Relaxed structures: Pm-3m ZrRh3(110) on Im-3m W(110)

2 cells of ZrRh3(110) on 6 of W(110), with [1-10] along [1-1-1]; the film is strained by −1.4% and −1.4% in the plane and +1.1% along its normal. The learned potential PET-MAD placed the film on the substrate, for up to three pairs of terminations. DFT then relaxed up to 6 Å on each side of the interface, with the rest of the substrate held and the rest of the film rigid, and the same atoms of each slab alone.

The interface (30 Rh, 36 W and 10 Zr atoms), relaxed in r2SCAN+rVV10:
76
Lattice="-5.4713 0 0 0 -7.7376 0 0 0 40.32" pbc="T T F"
W -4.559 -6.445 7.401
W -1.823 -6.445 7.401
W -5.47 -3.866 7.401
W -2.735 -3.866 7.401
W -3.647 -1.287 7.401
W -0.911 -1.287 7.401
W -5.47 -7.736 9.552
W -2.734 -7.736 9.552
W -3.646 -5.157 9.552
W -0.911 -5.157 9.552
W -4.558 -2.578 9.552
W -1.823 -2.578 9.552
W -4.559 -6.448 11.779
W -1.824 -6.448 11.779
W -2.736 -3.869 11.779
W 0 -3.869 11.779
W -3.647 -1.29 11.779
W -0.912 -1.29 11.779
W -3.65 -5.153 14.01
W -0.913 -5.151 14.008
W -4.558 -2.58 14.021
W -1.825 -2.579 14.021
W -5.47 -0.008 14.008
W -2.733 -0.005 14.01
W -4.566 -6.449 16.208
W -1.817 -6.448 16.208
W -5.458 -3.856 16.269
W -2.722 -3.867 16.269
W -3.66 -1.291 16.27
W -0.925 -1.302 16.27
W -2.788 -7.696 18.397
W -0.052 -7.718 18.441
W -3.592 -5.199 18.393
W -0.857 -5.178 18.439
W -4.546 -2.582 18.567
W -1.839 -2.578 18.567
Rh -2.1 -4.495 20.506
Rh -4.765 -4.439 20.496
Rh -4.277 -0.68 20.504
Rh -1.612 -0.733 20.495
Rh -3.187 -6.457 21.781
Zr -0.451 -6.455 21.821
Rh -3.187 -2.587 21.837
Zr -0.452 -2.587 21.93
Rh -4.549 -4.538 23.252
Rh -1.807 -4.53 23.253
Rh -4.568 -0.644 23.252
Rh -1.825 -0.637 23.252
Zr -3.187 -6.456 24.646
Rh -0.452 -6.456 24.629
Zr -3.187 -2.587 24.638
Rh -0.452 -2.587 24.652
Rh -4.555 -4.522 26.039
Rh -1.819 -4.521 26.038
Rh -4.555 -0.653 26.039
Rh -1.819 -0.652 26.038
Rh -3.187 -6.456 27.441
Zr -0.451 -6.456 27.441
Rh -3.187 -2.588 27.441
Zr -0.451 -2.587 27.441
Rh -4.558 -4.522 28.829
Rh -1.815 -4.523 28.829
Rh -4.558 -0.653 28.829
Rh -1.815 -0.654 28.829
Zr -3.187 -6.456 30.216
Zr -3.187 -2.587 30.216
Rh -0.449 -6.458 30.252
Rh -0.449 -2.589 30.252
Rh -4.551 -4.524 31.66
Rh -1.82 -4.522 31.66
Rh -4.551 -0.656 31.66
Rh -1.82 -0.654 31.66
Rh -3.184 -6.458 32.942
Zr -0.448 -6.457 32.873
Rh -3.184 -2.59 32.942
Zr -0.448 -2.588 32.873

The strained slab of Pm-3m ZrRh3(110) alone (30 Rh and 10 Zr atoms), relaxed in r2SCAN+rVV10:
40
Lattice="-5.4713 0 0 0 -7.7376 0 0 0 25.6" pbc="T T F"
Rh -4.537 -4.521 6.621
Rh -1.831 -4.521 6.619
Rh -4.538 -0.653 6.62
Rh -1.832 -0.652 6.62
Rh -3.185 -6.455 7.892
Zr -0.449 -6.455 7.876
Rh -3.185 -2.587 7.892
Zr -0.449 -2.587 7.877
Rh -4.561 -4.521 9.287
Rh -1.809 -4.521 9.287
Rh -4.561 -0.652 9.287
Rh -1.809 -0.652 9.287
Zr -3.185 -6.455 10.692
Rh -0.45 -6.455 10.673
Zr -3.185 -2.586 10.692
Rh -0.449 -2.587 10.673
Rh -4.554 -4.521 12.07
Rh -1.818 -4.52 12.069
Rh -4.554 -0.652 12.07
Rh -1.818 -0.651 12.069
Rh -3.185 -6.455 13.472
Zr -0.45 -6.455 13.472
Rh -3.185 -2.587 13.472
Zr -0.45 -2.587 13.472
Rh -4.556 -4.521 14.86
Rh -1.814 -4.522 14.86
Rh -4.556 -0.652 14.86
Rh -1.814 -0.653 14.86
Zr -3.185 -6.455 16.247
Zr -3.185 -2.586 16.247
Rh -0.448 -6.457 16.283
Rh -0.448 -2.588 16.283
Rh -4.55 -4.523 17.691
Rh -1.818 -4.522 17.691
Rh -4.55 -0.655 17.691
Rh -1.818 -0.653 17.691
Zr -0.446 -6.456 18.904
Zr -0.446 -2.588 18.904
Rh -3.183 -6.458 18.973
Rh -3.183 -2.589 18.973

The interface (30 Rh, 36 W and 10 Zr atoms), relaxed in r2SCAN+rVV10:
76
Lattice="-5.4713 0 0 0 -7.7376 0 0 0 40.32" pbc="T T F"
W -4.559 -6.445 7.277
W -1.823 -6.445 7.277
W -5.47 -3.866 7.277
W -2.735 -3.866 7.277
W -3.647 -1.287 7.277
W -0.911 -1.287 7.277
W -5.47 -7.736 9.428
W -2.734 -7.736 9.428
W -3.646 -5.157 9.428
W -0.911 -5.157 9.428
W -4.558 -2.578 9.428
W -1.823 -2.578 9.428
W -4.559 -6.448 11.656
W -1.824 -6.448 11.656
W -2.736 -3.869 11.656
W 0 -3.869 11.656
W -3.647 -1.29 11.656
W -0.912 -1.29 11.656
W -3.647 -5.168 13.893
W -0.914 -5.169 13.882
W -4.561 -2.579 13.892
W -1.821 -2.577 13.881
W -5.47 -0.002 13.894
W -2.736 -0.004 13.894
W -4.556 -6.458 16.133
W -2.727 -3.884 16.098
W -0.011 -3.875 16.098
W -3.65 -1.294 16.127
W -0.928 -1.285 16.149
W -1.808 -6.468 16.156
W -4.648 -2.638 18.249
W -3.557 -5.117 18.271
W -1.919 -2.635 18.346
W -0.812 -5.128 18.366
W -5.425 -0.02 18.404
W -2.78 -0.008 18.403
Rh -1.501 -6.407 20.392
Rh -1.21 -1.396 20.366
Zr -4.251 -6.015 20.803
Zr -3.934 -1.862 20.799
Rh -0.042 -3.866 21.735
Rh -2.691 -4.015 21.755
Rh -5.453 -0.063 22.223
Rh -2.734 -0.074 22.215
Rh -4.087 -5.772 23.449
Zr -1.349 -5.777 23.429
Rh -4.109 -2.108 23.442
Zr -1.373 -2.103 23.42
Rh -5.465 -3.937 24.867
Rh -2.729 -3.939 24.866
Rh -2.717 -0.072 24.861
Rh -0.007 -0.071 24.864
Zr -4.098 -5.874 26.242
Rh -1.362 -5.875 26.242
Zr -4.098 -2.006 26.242
Rh -1.362 -2.006 26.242
Rh -5.466 -3.94 27.644
Rh -2.73 -3.939 27.644
Rh -5.466 -0.071 27.644
Rh -2.73 -0.07 27.644
Rh -4.097 -5.875 29.025
Zr -1.362 -5.873 29.029
Rh -4.097 -2.006 29.025
Zr -1.362 -2.004 29.029
Rh -5.455 -3.94 30.418
Rh -2.736 -3.939 30.418
Rh -5.455 -0.071 30.418
Rh -2.736 -0.07 30.418
Zr -4.096 -5.874 31.837
Rh -1.36 -5.876 31.802
Zr -4.096 -2.006 31.837
Rh -1.36 -2.007 31.802
Rh -2.694 -3.944 33.084
Rh -0.018 -3.94 33.085
Rh -2.694 -0.075 33.084
Rh -0.018 -0.071 33.085

The strained slab of Pm-3m ZrRh3(110) alone (30 Rh and 10 Zr atoms), relaxed in r2SCAN+rVV10:
40
Lattice="-5.4713 0 0 0 -7.7376 0 0 0 25.6" pbc="T T F"
Rh -1.357 -5.931 6.622
Rh -1.357 -2.063 6.622
Zr -4.093 -5.931 6.697
Zr -4.093 -2.062 6.697
Rh -2.713 -3.997 7.879
Rh -0.001 -3.997 7.878
Rh -2.713 -0.128 7.878
Rh -0.001 -0.128 7.878
Rh -4.093 -5.931 9.308
Rh -4.093 -2.062 9.308
Zr -1.357 -5.931 9.376
Zr -1.357 -2.062 9.376
Rh -5.453 -3.997 10.745
Rh -2.733 -3.997 10.745
Rh -5.453 -0.128 10.745
Rh -2.733 -0.128 10.745
Zr -4.093 -5.931 12.13
Rh -1.357 -5.931 12.13
Zr -4.093 -2.062 12.13
Rh -1.357 -2.063 12.13
Rh -5.461 -3.997 13.532
Rh -2.725 -3.996 13.532
Rh -5.461 -0.128 13.532
Rh -2.725 -0.127 13.532
Rh -4.092 -5.932 14.913
Zr -1.357 -5.93 14.917
Rh -4.092 -2.063 14.913
Zr -1.357 -2.061 14.917
Rh -5.451 -3.997 16.306
Rh -2.731 -3.996 16.306
Rh -5.451 -0.128 16.306
Rh -2.731 -0.127 16.306
Zr -4.092 -5.931 17.725
Rh -1.355 -5.933 17.69
Zr -4.092 -2.062 17.725
Rh -1.355 -2.064 17.69
Rh -2.69 -4 18.972
Rh -0.013 -3.997 18.973
Rh -2.69 -0.132 18.972
Rh -0.013 -0.128 18.973
